Relaxed structures from a DFT study of the etch step (*O)2SiF2 + HCl(g) → (*O)SiClF2 + *OH (HCl breaking the Si-O back bond) on amorphous SiO2 with 4.1 OH per nm²

They can include metastable forms and reference structures, such as a clean host or a free molecule. Learned potentials proposed many of the starting structures, and made any amorphous part.

A slab (ClF2H11O58Si29), relaxed in r2SCAN+rVV10 with the first 34 atoms held:
101
Lattice="12.0481 0 0 -0.1842 12.0409 0 0 0 25" pbc="T T F"
H 6.495 8.504 6
H 1.397 2.37 6.221
H 5.891 4.253 6.189
H 11.44 11.547 6.235
O 0.269 11.591 6.618
O 0.771 2.226 6.933
O 8.161 3.645 7.092
H 10.633 4.226 7.212
Si 6.606 3.958 7.436
Si 6.571 8.685 7.449
Si 0.771 0.764 7.654
O 7.192 10.182 7.744
H 2.94 4.14 7.884
Si 9.444 3.98 8.027
O 5.941 2.668 8.148
O 7.549 7.546 8.092
O 5.076 8.57 8.086
O 2.237 0.405 8.21
O 6.488 5.182 8.481
O 9.145 0.083 8.704
O 11.695 0.874 8.784
O 9.067 5.368 8.81
O 3.884 10.753 8.875
O 9.703 2.679 8.951
Si 7.654 6.183 8.968
Si 7.948 10.878 9.001
Si 3.326 0.06 9.347
Si 10.2 1.178 9.301
Si 4.285 9.267 9.312
O 8.806 9.659 9.647
O 2.968 8.441 9.835
O 6.863 11.426 10.101
O 5.329 9.28 10.562
O 2.308 11.819 10.685
Si 3.012 4.295 9.328
O 3.011 5.891 9.465
O 4.471 1.164 9.658
Si 5.362 2.516 9.665
O 4.381 3.747 9.987
O 1.801 3.589 10.142
O 7.305 6.46 10.517
Si 2.849 7.023 10.573
O 6.53 2.628 10.797
O 10.347 1.097 10.902
Si 9.185 9.488 11.223
O 1.398 6.8 11.272
O 11.728 3.287 11.542
O 10.664 10.02 11.514
O 4.126 7.036 11.584
Si 1.298 3.312 11.66
O 9 7.973 11.742
Si 7.087 11.5 11.71
O 9.04 3.183 11.757
Si 10.453 2.369 11.91
Si 7.656 7.093 11.949
Si 4.964 8.403 11.922
O 7.951 0.87 12.05
Si 7.606 2.443 11.997
Si 2.001 0.284 12.137
O 8.151 10.361 12.104
O 1.949 1.917 12.202
O 0.321 11.799 12.37
O 6.399 7.95 12.522
O 1.704 4.581 12.621
Si 1.174 6.121 12.731
O 5.84 11.343 12.723
Si 11.401 10.606 12.828
O 3.983 9.259 12.871
O 7.986 5.929 13.018
O 11.708 6.113 13.342
O 2.743 11.617 13.266
O 10.732 1.844 13.399
O 0.193 9.339 13.384
O 7.117 2.81 13.501
O 1.93 7.182 13.717
O 10.347 11.264 13.889
Si 3.364 10.284 13.967
Si 1.138 8.466 14.371
Si 5.937 11.332 14.385
Si 10.303 0.741 14.5
F 9.293 4.251 14.515
Si 8.579 5.664 14.471
H 8 10.459 14.52
O 8.746 1.003 14.828
O 6.194 0.812 14.905
Si 7.389 1.896 14.852
Si 11.317 6.455 14.903
O 9.713 6.713 14.93
O 2.268 9.495 14.88
O 7.121 10.369 14.898
O 4.55 10.736 14.944
O 0.104 7.752 15.415
F 7.414 5.648 15.523
Cl 1.787 2.853 15.676
O 11.163 0.927 15.846
H 12.02 1.37 15.809
H 1.053 3.926 15.763
O 11.709 5.197 15.872
H 11.035 4.515 15.965
O 7.417 2.826 16.162
H 6.856 3.602 16.213

A slab (ClF2H11O58Si29), relaxed in r2SCAN+rVV10 with the first 34 atoms held:
101
Lattice="12.0481 0 0 -0.1842 12.0409 0 0 0 25" pbc="T T F"
H 6.495 8.504 6
H 1.397 2.37 6.221
H 5.891 4.253 6.189
H 11.44 11.547 6.235
O 0.269 11.591 6.618
O 0.771 2.226 6.933
O 8.161 3.645 7.092
H 10.633 4.226 7.212
Si 6.606 3.958 7.436
Si 6.571 8.685 7.449
Si 0.771 0.764 7.654
O 7.192 10.182 7.744
H 2.94 4.14 7.884
Si 9.444 3.98 8.027
O 5.941 2.668 8.148
O 7.549 7.546 8.092
O 5.076 8.57 8.086
O 2.237 0.405 8.21
O 6.488 5.182 8.481
O 9.145 0.083 8.704
O 11.695 0.874 8.784
O 9.067 5.368 8.81
O 3.884 10.753 8.875
O 9.703 2.679 8.951
Si 7.654 6.183 8.968
Si 7.948 10.878 9.001
Si 3.326 0.06 9.347
Si 10.2 1.178 9.301
Si 4.285 9.267 9.312
O 8.806 9.659 9.647
O 2.968 8.441 9.835
O 6.863 11.426 10.101
O 5.329 9.28 10.562
O 2.308 11.819 10.685
Si 3.007 4.296 9.331
O 3 5.892 9.47
O 4.47 1.165 9.658
Si 5.361 2.517 9.665
O 4.378 3.748 9.986
O 1.796 3.598 10.155
O 7.316 6.46 10.52
Si 2.85 7.025 10.579
O 6.53 2.631 10.794
O 10.341 1.091 10.902
Si 9.195 9.491 11.218
O 1.408 6.805 11.296
O 10.677 10.024 11.486
O 11.728 3.271 11.56
O 4.133 7.033 11.583
Si 1.296 3.311 11.672
O 9.011 7.978 11.746
Si 7.091 11.496 11.708
O 9.041 3.175 11.761
Si 10.45 2.353 11.924
Si 4.97 8.401 11.921
Si 7.602 2.446 11.999
Si 7.668 7.095 11.952
Si 2.01 0.291 12.139
O 7.937 0.871 12.058
O 8.166 10.367 12.101
O 1.967 1.926 12.214
O 0.324 11.821 12.359
O 6.406 7.949 12.521
O 1.695 4.579 12.644
O 5.845 11.314 12.718
Si 1.174 6.122 12.752
Si 11.413 10.616 12.798
O 3.981 9.251 12.868
O 8.007 5.939 13.027
O 0.235 9.354 13.324
O 2.757 11.619 13.259
O 10.721 1.813 13.406
O 11.705 6.125 13.363
O 7.107 2.823 13.497
O 1.923 7.178 13.752
O 10.343 11.24 13.862
Si 3.378 10.289 13.962
Si 1.145 8.5 14.352
Si 5.953 11.314 14.378
Si 10.286 0.702 14.499
F 9.312 4.218 14.485
Si 8.611 5.629 14.466
H 8.015 10.436 14.496
O 8.737 1.026 14.831
Si 7.364 1.906 14.85
O 6.197 0.795 14.886
Si 11.331 6.505 14.917
O 2.278 9.51 14.878
O 7.143 10.358 14.893
O 4.568 10.715 14.942
O 9.724 6.681 14.964
O 0.075 7.844 15.399
F 7.443 5.585 15.523
O 11.215 0.747 15.808
O 11.752 5.29 15.929
H 7.109 3.749 16.127
O 7.284 2.807 16.17
H 0.523 5.41 16.417
H 11.037 1.432 16.468
H 10.873 4.057 16.891
Cl 10.383 3.206 17.749

A slab (ClF2H11O58Si29), relaxed in r2SCAN+rVV10 with the first 34 atoms held:
101
Lattice="12.0481 0 0 -0.1842 12.0409 0 0 0 25" pbc="T T F"
H 6.495 8.504 6
H 1.397 2.37 6.221
H 5.891 4.253 6.189
H 11.44 11.547 6.235
O 0.269 11.591 6.618
O 0.771 2.226 6.933
O 8.161 3.645 7.092
H 10.633 4.226 7.212
Si 6.606 3.958 7.436
Si 6.571 8.685 7.449
Si 0.771 0.764 7.654
O 7.192 10.182 7.744
H 2.94 4.14 7.884
Si 9.444 3.98 8.027
O 5.941 2.668 8.148
O 7.549 7.546 8.092
O 5.076 8.57 8.086
O 2.237 0.405 8.21
O 6.488 5.182 8.481
O 9.145 0.083 8.704
O 11.695 0.874 8.784
O 9.067 5.368 8.81
O 3.884 10.753 8.875
O 9.703 2.679 8.951
Si 7.654 6.183 8.968
Si 7.948 10.878 9.001
Si 3.326 0.06 9.347
Si 10.2 1.178 9.301
Si 4.285 9.267 9.312
O 8.806 9.659 9.647
O 2.968 8.441 9.835
O 6.863 11.426 10.101
O 5.329 9.28 10.562
O 2.308 11.819 10.685
Si 3.015 4.3 9.328
O 3.016 5.894 9.461
O 4.471 1.164 9.658
Si 5.357 2.516 9.66
O 4.384 3.75 9.988
O 1.806 3.591 10.143
O 7.311 6.453 10.521
Si 2.851 7.023 10.574
O 6.532 2.623 10.788
O 10.338 1.092 10.902
Si 9.183 9.483 11.223
O 1.405 6.793 11.273
O 11.73 3.277 11.525
O 10.656 10.027 11.518
O 4.133 7.036 11.579
Si 1.3 3.314 11.66
O 8.999 7.969 11.744
Si 7.083 11.496 11.707
O 9.042 3.178 11.757
Si 10.459 2.367 11.905
Si 4.966 8.401 11.924
Si 7.612 2.436 11.977
Si 7.656 7.085 11.957
Si 2 0.287 12.137
O 7.95 0.864 12.059
O 8.144 10.354 12.109
O 1.954 1.921 12.207
O 0.311 11.817 12.355
O 6.405 7.958 12.52
O 1.684 4.577 12.627
Si 1.171 6.123 12.738
O 5.832 11.345 12.714
Si 11.406 10.617 12.823
O 3.991 9.261 12.874
O 7.977 5.931 13.038
O 11.702 6.129 13.334
O 2.738 11.611 13.26
O 10.736 1.849 13.397
O 0.216 9.363 13.369
O 7.09 2.815 13.475
O 1.928 7.19 13.716
H 5.566 3.962 13.755
O 10.347 11.273 13.89
Si 3.363 10.284 13.967
Cl 4.605 4.637 14.296
H 7.921 10.315 14.319
Si 1.139 8.475 14.367
Si 5.93 11.336 14.373
Si 10.288 0.75 14.484
F 9.301 4.257 14.496
Si 8.603 5.678 14.486
O 8.738 1.048 14.827
Si 7.366 1.911 14.848
O 6.184 0.818 14.892
Si 11.335 6.463 14.91
O 9.729 6.74 14.915
O 2.274 9.496 14.884
O 7.145 10.407 14.879
O 4.548 10.745 14.944
O 0.088 7.794 15.405
F 7.463 5.665 15.562
H 11.447 4.376 15.733
O 11.228 1.009 15.773
O 11.773 5.265 15.894
O 7.362 2.861 16.138
H 6.767 3.613 16.185
H 11.01 0.599 16.611

A slab (ClF2H11O58Si29), relaxed in r2SCAN+rVV10 with the first 34 atoms held:
101
Lattice="12.0481 0 0 -0.1842 12.0409 0 0 0 25" pbc="T T F"
H 6.495 8.504 6
H 1.397 2.37 6.221
H 5.891 4.253 6.189
H 11.44 11.547 6.235
O 0.269 11.591 6.618
O 0.771 2.226 6.933
O 8.161 3.645 7.092
H 10.633 4.226 7.212
Si 6.606 3.958 7.436
Si 6.571 8.685 7.449
Si 0.771 0.764 7.654
O 7.192 10.182 7.744
H 2.94 4.14 7.884
Si 9.444 3.98 8.027
O 5.941 2.668 8.148
O 7.549 7.546 8.092
O 5.076 8.57 8.086
O 2.237 0.405 8.21
O 6.488 5.182 8.481
O 9.145 0.083 8.704
O 11.695 0.874 8.784
O 9.067 5.368 8.81
O 3.884 10.753 8.875
O 9.703 2.679 8.951
Si 7.654 6.183 8.968
Si 7.948 10.878 9.001
Si 3.326 0.06 9.347
Si 10.2 1.178 9.301
Si 4.285 9.267 9.312
O 8.806 9.659 9.647
O 2.968 8.441 9.835
O 6.863 11.426 10.101
O 5.329 9.28 10.562
O 2.308 11.819 10.685
Si 3.012 4.298 9.33
O 3.009 5.893 9.47
O 4.47 1.165 9.659
Si 5.362 2.516 9.666
O 4.381 3.748 9.986
O 1.8 3.597 10.15
O 7.309 6.46 10.519
Si 2.852 7.025 10.579
O 6.528 2.63 10.801
O 10.346 1.095 10.902
Si 9.19 9.484 11.217
O 1.41 6.801 11.293
O 11.729 3.281 11.549
O 10.678 10.01 11.477
O 4.132 7.037 11.588
Si 1.297 3.314 11.666
O 9.006 7.971 11.742
Si 7.093 11.495 11.71
O 9.042 3.18 11.755
Si 10.453 2.364 11.915
Si 4.968 8.406 11.924
O 7.949 0.869 12.048
Si 7.607 2.443 11.998
Si 7.661 7.093 11.951
Si 2.004 0.292 12.135
O 8.165 10.362 12.101
O 1.959 1.925 12.211
O 0.317 11.819 12.343
O 6.404 7.955 12.521
O 1.696 4.576 12.64
Si 1.173 6.118 12.748
O 5.851 11.329 12.728
Si 11.416 10.607 12.782
O 3.982 9.259 12.872
O 7.987 5.933 13.026
O 11.7 6.132 13.341
O 0.237 9.354 13.325
O 2.74 11.618 13.261
O 10.728 1.837 13.404
O 7.129 2.807 13.506
O 1.92 7.174 13.75
O 10.347 11.236 13.844
Si 3.368 10.292 13.965
Si 1.145 8.487 14.348
Si 5.946 11.32 14.39
Si 10.308 0.704 14.474
F 9.339 4.255 14.479
Si 8.609 5.657 14.466
H 8.008 10.433 14.581
O 8.754 0.976 14.816
O 6.212 0.799 14.908
Si 7.403 1.886 14.851
Si 11.325 6.472 14.908
O 9.717 6.729 14.928
O 2.269 9.506 14.881
O 7.111 10.34 14.913
O 4.551 10.738 14.944
O 0.05 7.843 15.389
F 7.451 5.597 15.53
O 11.271 0.907 15.752
H 11.491 4.418 15.812
O 11.806 5.318 15.919
O 7.424 2.805 16.166
H 7.036 3.682 16.153
H 11.293 0.192 16.397
H 11.022 9.103 16.407
Cl 10.243 9.919 17.044

A slab (F2H10O58Si29), relaxed in r2SCAN+rVV10 with the first 34 atoms held:
99
Lattice="12.0481 0 0 -0.1842 12.0409 0 0 0 25" pbc="T T F"
H 6.495 8.504 6
H 1.397 2.37 6.221
H 5.891 4.253 6.189
H 11.44 11.547 6.235
O 0.269 11.591 6.618
O 0.771 2.226 6.933
O 8.161 3.645 7.092
H 10.633 4.226 7.212
Si 6.606 3.958 7.436
Si 6.571 8.685 7.449
Si 0.771 0.764 7.654
O 7.192 10.182 7.744
H 2.94 4.14 7.884
Si 9.444 3.98 8.027
O 5.941 2.668 8.148
O 7.549 7.546 8.092
O 5.076 8.57 8.086
O 2.237 0.405 8.21
O 6.488 5.182 8.481
O 9.145 0.083 8.704
O 11.695 0.874 8.784
O 9.067 5.368 8.81
O 3.884 10.753 8.875
O 9.703 2.679 8.951
Si 7.654 6.183 8.968
Si 7.948 10.878 9.001
Si 3.326 0.06 9.347
Si 10.2 1.178 9.301
Si 4.285 9.267 9.312
O 8.806 9.659 9.647
O 2.968 8.441 9.835
O 6.863 11.426 10.101
O 5.329 9.28 10.562
O 2.308 11.819 10.685
Si 3.014 4.298 9.329
O 3.017 5.894 9.464
O 4.471 1.164 9.658
Si 5.361 2.515 9.665
O 4.382 3.747 9.987
O 1.803 3.595 10.147
O 7.308 6.46 10.518
Si 2.851 7.023 10.575
O 6.531 2.626 10.796
O 10.344 1.096 10.902
Si 9.185 9.488 11.221
O 1.406 6.79 11.278
O 11.731 3.282 11.542
O 10.662 10.025 11.507
O 4.13 7.036 11.585
Si 1.3 3.314 11.664
O 9.001 7.974 11.745
Si 7.086 11.502 11.708
O 9.041 3.181 11.757
Si 10.454 2.368 11.909
Si 4.966 8.403 11.923
Si 7.606 2.444 11.996
Si 7.659 7.09 11.951
Si 2.002 0.287 12.137
O 7.951 0.87 12.052
O 8.15 10.36 12.107
O 1.956 1.922 12.209
O 0.314 11.816 12.353
O 6.403 7.952 12.522
O 1.702 4.576 12.635
Si 1.173 6.118 12.742
O 5.837 11.344 12.718
Si 11.411 10.612 12.814
O 3.988 9.259 12.875
O 7.988 5.929 13.021
O 11.704 6.119 13.337
O 2.738 11.611 13.261
O 10.732 1.839 13.397
O 0.221 9.356 13.355
O 7.112 2.811 13.498
O 1.926 7.185 13.723
O 10.353 11.257 13.884
Si 3.362 10.284 13.969
H 7.932 10.323 14.345
Si 1.136 8.474 14.365
Si 5.934 11.328 14.378
Si 10.29 0.733 14.481
F 9.321 4.237 14.477
Si 8.612 5.651 14.461
O 8.739 1.007 14.826
O 6.197 0.803 14.91
Si 7.377 1.9 14.85
Si 11.335 6.457 14.913
O 9.723 6.714 14.923
O 2.269 9.497 14.885
O 7.132 10.371 14.878
O 4.547 10.741 14.945
O 0.077 7.797 15.4
F 7.448 5.598 15.522
H 11.471 4.373 15.741
O 11.241 0.986 15.764
O 11.785 5.267 15.9
H 7.023 3.711 16.135
O 7.376 2.82 16.165
H 11.018 0.583 16.604

A slab (ClF2H11O58Si29), relaxed in r2SCAN+rVV10 with the first 34 atoms held:
101
Lattice="12.0481 0 0 -0.1842 12.0409 0 0 0 25" pbc="T T F"
H 6.495 8.504 6
H 1.397 2.37 6.221
H 5.891 4.253 6.189
H 11.44 11.547 6.235
O 0.269 11.591 6.618
O 0.771 2.226 6.933
O 8.161 3.645 7.092
H 10.633 4.226 7.212
Si 6.606 3.958 7.436
Si 6.571 8.685 7.449
Si 0.771 0.764 7.654
O 7.192 10.182 7.744
H 2.94 4.14 7.884
Si 9.444 3.98 8.027
O 5.941 2.668 8.148
O 7.549 7.546 8.092
O 5.076 8.57 8.086
O 2.237 0.405 8.21
O 6.488 5.182 8.481
O 9.145 0.083 8.704
O 11.695 0.874 8.784
O 9.067 5.368 8.81
O 3.884 10.753 8.875
O 9.703 2.679 8.951
Si 7.654 6.183 8.968
Si 7.948 10.878 9.001
Si 3.326 0.06 9.347
Si 10.2 1.178 9.301
Si 4.285 9.267 9.312
O 8.806 9.659 9.647
O 2.968 8.441 9.835
O 6.863 11.426 10.101
O 5.329 9.28 10.562
O 2.308 11.819 10.685
Si 3.021 4.292 9.331
O 3.014 5.887 9.475
O 4.471 1.163 9.659
Si 5.364 2.511 9.659
O 4.39 3.745 9.992
O 1.812 3.576 10.143
O 7.29 6.463 10.504
Si 2.843 7.025 10.575
O 6.558 2.612 10.762
O 10.356 1.116 10.902
Si 9.16 9.462 11.228
O 1.385 6.791 11.265
O 11.738 3.304 11.549
O 10.633 10.004 11.541
O 4.112 7.044 11.597
Si 1.309 3.309 11.661
O 8.994 7.941 11.723
Si 7.093 11.508 11.715
O 9.057 3.213 11.778
Si 10.472 2.376 11.919
Si 4.985 8.392 11.926
O 7.998 0.871 12.031
Si 7.62 2.436 11.968
Si 7.664 7.037 11.963
Si 1.985 0.272 12.134
O 8.102 10.319 12.105
O 1.935 1.908 12.215
O 0.308 11.778 12.352
O 6.408 7.912 12.533
O 1.733 4.577 12.619
H 8.55 5.142 12.739
Si 1.178 6.113 12.727
O 5.845 11.433 12.744
Si 11.377 10.606 12.844
O 4.05 9.272 12.901
O 7.962 5.855 13.02
O 2.732 11.603 13.25
O 10.735 1.854 13.408
O 7.097 2.842 13.439
O 11.734 6.065 13.397
O 0.164 9.348 13.439
O 1.936 7.19 13.696
O 10.324 11.288 13.882
Si 3.384 10.299 13.967
Si 1.145 8.467 14.379
Si 5.928 11.455 14.407
Si 10.267 0.745 14.5
H 7.545 9.882 14.463
F 8.346 8.137 14.661
Si 7.374 2.022 14.838
O 8.75 1.165 14.851
O 2.298 9.484 14.87
O 7.201 10.638 14.947
O 4.54 10.827 14.944
O 6.192 0.924 14.966
Si 11.549 6.275 15.022
O 9.97 6.24 15.343
O 0.169 7.713 15.451
O 11.209 0.796 15.812
Si 8.678 7.063 15.77
H 7.188 3.996 15.873
O 0.133 5.044 15.857
F 7.453 6.085 15.904
H 1.076 5.024 16.026
O 7.373 3.072 16.057
H 11.119 1.547 16.401
Cl 8.916 8.029 17.509

A slab (ClF2H11O58Si29), relaxed in r2SCAN+rVV10 with the first 34 atoms held:
101
Lattice="12.0481 0 0 -0.1842 12.0409 0 0 0 25" pbc="T T F"
H 6.495 8.504 6
H 1.397 2.37 6.221
H 5.891 4.253 6.189
H 11.44 11.547 6.235
O 0.269 11.591 6.618
O 0.771 2.226 6.933
O 8.161 3.645 7.092
H 10.633 4.226 7.212
Si 6.606 3.958 7.436
Si 6.571 8.685 7.449
Si 0.771 0.764 7.654
O 7.192 10.182 7.744
H 2.94 4.14 7.884
Si 9.444 3.98 8.027
O 5.941 2.668 8.148
O 7.549 7.546 8.092
O 5.076 8.57 8.086
O 2.237 0.405 8.21
O 6.488 5.182 8.481
O 9.145 0.083 8.704
O 11.695 0.874 8.784
O 9.067 5.368 8.81
O 3.884 10.753 8.875
O 9.703 2.679 8.951
Si 7.654 6.183 8.968
Si 7.948 10.878 9.001
Si 3.326 0.06 9.347
Si 10.2 1.178 9.301
Si 4.285 9.267 9.312
O 8.806 9.659 9.647
O 2.968 8.441 9.835
O 6.863 11.426 10.101
O 5.329 9.28 10.562
O 2.308 11.819 10.685
Si 3.024 4.297 9.329
O 3.014 5.891 9.478
O 4.468 1.165 9.658
Si 5.36 2.512 9.656
O 4.394 3.751 9.99
O 1.821 3.574 10.137
O 7.282 6.455 10.51
Si 2.836 7.028 10.58
O 6.553 2.613 10.759
O 10.357 1.095 10.902
Si 9.158 9.464 11.232
O 1.381 6.793 11.27
O 11.749 3.295 11.525
O 4.104 7.051 11.604
O 10.631 10.004 11.551
O 9.07 3.19 11.707
Si 1.316 3.313 11.656
O 8.988 7.946 11.734
Si 7.085 11.509 11.713
Si 10.479 2.377 11.896
Si 7.641 2.45 11.94
Si 4.977 8.4 11.927
Si 7.664 7.039 11.965
Si 1.983 0.279 12.131
O 7.964 0.877 12.069
O 8.104 10.33 12.105
O 1.944 1.914 12.212
O 0.303 11.79 12.351
O 6.401 7.921 12.524
O 1.735 4.584 12.611
Si 1.178 6.117 12.737
O 5.825 11.415 12.723
Si 11.371 10.621 12.849
O 4.049 9.279 12.91
O 8.067 5.905 13.036
H 7.567 5.089 13.145
O 2.727 11.611 13.25
O 10.733 1.874 13.395
O 7.149 2.945 13.412
O 11.736 6.067 13.412
O 0.16 9.374 13.461
O 1.931 7.215 13.691
O 10.31 11.311 13.879
Si 3.387 10.314 13.971
Si 1.15 8.486 14.386
Si 5.921 11.491 14.381
Si 10.263 0.773 14.488
H 7.581 9.964 14.455
F 8.399 8.205 14.643
O 8.749 1.214 14.847
Si 7.378 2.072 14.804
O 6.183 0.984 14.874
O 2.306 9.5 14.881
O 7.2 10.699 14.943
O 4.542 10.864 14.942
Si 11.563 6.298 15.026
O 9.99 6.288 15.388
O 0.178 7.736 15.468
Si 8.681 7.111 15.744
O 11.199 0.819 15.805
O 0.242 5.066 15.784
F 7.447 6.132 15.822
H 7.147 4.022 15.905
O 7.347 3.094 16.046
H 11.14 1.593 16.366
H 0.739 5.252 16.582
Cl 8.83 8.055 17.509

A slab (ClF2H11O58Si29), relaxed in r2SCAN+rVV10 with the first 34 atoms held:
101
Lattice="12.0481 0 0 -0.1842 12.0409 0 0 0 25" pbc="T T F"
H 6.495 8.504 6
H 1.397 2.37 6.221
H 5.891 4.253 6.189
H 11.44 11.547 6.235
O 0.269 11.591 6.618
O 0.771 2.226 6.933
O 8.161 3.645 7.092
H 10.633 4.226 7.212
Si 6.606 3.958 7.436
Si 6.571 8.685 7.449
Si 0.771 0.764 7.654
O 7.192 10.182 7.744
H 2.94 4.14 7.884
Si 9.444 3.98 8.027
O 5.941 2.668 8.148
O 7.549 7.546 8.092
O 5.076 8.57 8.086
O 2.237 0.405 8.21
O 6.488 5.182 8.481
O 9.145 0.083 8.704
O 11.695 0.874 8.784
O 9.067 5.368 8.81
O 3.884 10.753 8.875
O 9.703 2.679 8.951
Si 7.654 6.183 8.968
Si 7.948 10.878 9.001
Si 3.326 0.06 9.347
Si 10.2 1.178 9.301
Si 4.285 9.267 9.312
O 8.806 9.659 9.647
O 2.968 8.441 9.835
O 6.863 11.426 10.101
O 5.329 9.28 10.562
O 2.308 11.819 10.685
Si 3.022 4.298 9.33
O 3.008 5.891 9.486
O 4.468 1.166 9.659
Si 5.36 2.514 9.657
O 4.395 3.754 9.989
O 1.823 3.57 10.139
O 7.277 6.446 10.51
Si 2.835 7.03 10.587
O 6.545 2.615 10.771
O 10.359 1.095 10.901
Si 9.167 9.465 11.228
O 1.381 6.794 11.283
O 11.747 3.298 11.522
O 4.105 7.055 11.608
O 10.641 9.997 11.551
O 9.066 3.194 11.701
Si 1.314 3.311 11.657
O 8.994 7.942 11.701
Si 7.089 11.51 11.71
Si 10.475 2.382 11.889
Si 7.641 2.45 11.946
Si 4.985 8.4 11.931
Si 7.673 7.04 11.957
Si 1.985 0.275 12.134
O 7.97 0.878 12.06
O 8.119 10.339 12.109
O 1.938 1.91 12.216
O 0.307 11.781 12.359
O 6.411 7.918 12.52
O 1.73 4.579 12.616
Si 1.177 6.113 12.749
O 5.836 11.415 12.725
O 4.061 9.281 12.917
Si 11.383 10.604 12.851
O 8.107 5.923 13.032
H 7.585 5.132 13.2
O 2.731 11.606 13.249
O 10.726 1.878 13.39
O 7.17 2.921 13.433
O 11.738 6.062 13.434
O 0.17 9.357 13.462
O 1.94 7.205 13.7
O 10.321 11.295 13.884
Si 3.391 10.312 13.977
H 7.824 10.254 14.337
Si 1.161 8.476 14.396
Si 5.924 11.461 14.384
Si 10.292 0.763 14.481
F 8.812 8.445 14.476
O 8.762 1.139 14.842
Si 7.408 2.029 14.811
O 6.201 0.957 14.879
O 2.311 9.496 14.886
O 7.134 10.557 14.935
Si 11.554 6.301 15.047
O 4.535 10.871 14.954
O 9.984 6.352 15.441
O 0.193 7.732 15.481
Si 8.856 7.452 15.699
O 11.252 0.834 15.777
O 0.214 5.049 15.791
H 7.119 3.941 15.962
Cl 7.046 6.622 16.017
O 7.433 3.041 16.063
H 11.311 1.669 16.245
H 0.542 5.18 16.682
F 9.208 8.307 16.964

A slab (ClF2H11O58Si29), relaxed in r2SCAN+rVV10 with the first 34 atoms held:
101
Lattice="12.0481 0 0 -0.1842 12.0409 0 0 0 25" pbc="T T F"
H 6.495 8.504 6
H 1.397 2.37 6.221
H 5.891 4.253 6.189
H 11.44 11.547 6.236
O 0.269 11.59 6.618
O 0.771 2.226 6.933
O 8.161 3.645 7.092
H 10.634 4.226 7.212
Si 6.606 3.958 7.436
Si 6.571 8.685 7.449
Si 0.771 0.764 7.654
O 7.192 10.182 7.744
H 2.94 4.14 7.884
Si 9.444 3.98 8.027
O 5.941 2.668 8.148
O 7.549 7.546 8.092
O 5.076 8.57 8.086
O 2.237 0.405 8.21
O 6.488 5.182 8.481
O 9.145 0.083 8.704
O 11.695 0.874 8.784
O 9.067 5.368 8.81
O 3.884 10.753 8.875
O 9.703 2.679 8.951
Si 7.654 6.183 8.968
Si 7.948 10.878 9
Si 3.326 0.06 9.346
Si 10.2 1.178 9.301
Si 4.285 9.267 9.312
O 8.806 9.659 9.647
O 2.968 8.441 9.835
O 6.863 11.426 10.101
O 5.329 9.28 10.562
O 2.308 11.819 10.685
Si 3.021 4.298 9.33
O 3.008 5.891 9.486
O 4.469 1.166 9.659
Si 5.36 2.514 9.658
O 4.393 3.753 9.99
O 1.82 3.57 10.139
O 7.278 6.448 10.509
Si 2.836 7.03 10.587
O 6.546 2.617 10.77
O 10.359 1.095 10.901
Si 9.168 9.465 11.227
O 1.381 6.794 11.283
O 11.748 3.294 11.526
O 10.643 9.997 11.547
O 4.107 7.054 11.607
O 9.067 3.192 11.705
Si 1.315 3.31 11.658
O 8.995 7.943 11.703
Si 7.09 11.509 11.71
Si 10.476 2.378 11.893
Si 7.641 2.451 11.947
Si 4.985 8.4 11.931
Si 7.673 7.041 11.957
Si 1.986 0.276 12.133
O 7.968 0.878 12.061
O 8.121 10.339 12.108
O 1.941 1.91 12.215
O 0.307 11.784 12.356
O 6.411 7.919 12.521
O 1.731 4.579 12.615
Si 1.178 6.112 12.749
O 5.837 11.41 12.726
Si 11.385 10.604 12.847
O 4.059 9.28 12.917
O 8.106 5.922 13.031
H 7.575 5.14 13.208
O 2.73 11.606 13.249
O 10.727 1.872 13.393
O 7.166 2.921 13.433
O 11.737 6.062 13.431
O 0.174 9.357 13.454
O 1.939 7.204 13.701
O 10.322 11.292 13.88
Si 3.389 10.311 13.977
H 7.813 10.237 14.339
Si 1.16 8.476 14.393
Si 5.923 11.46 14.384
Si 10.288 0.757 14.483
F 8.803 8.443 14.481
O 8.758 1.139 14.841
Si 7.405 2.028 14.81
O 6.197 0.957 14.878
O 2.309 9.496 14.886
O 7.136 10.563 14.939
Si 11.552 6.302 15.043
O 4.534 10.869 14.953
O 9.982 6.35 15.44
O 0.185 7.736 15.476
Si 8.851 7.446 15.701
O 11.238 0.819 15.787
O 0.216 5.052 15.785
H 7.096 3.931 15.973
Cl 7.042 6.611 16.016
O 7.436 3.038 16.063
H 11.227 1.621 16.312
H 0.512 5.169 16.689
F 9.2 8.298 16.969
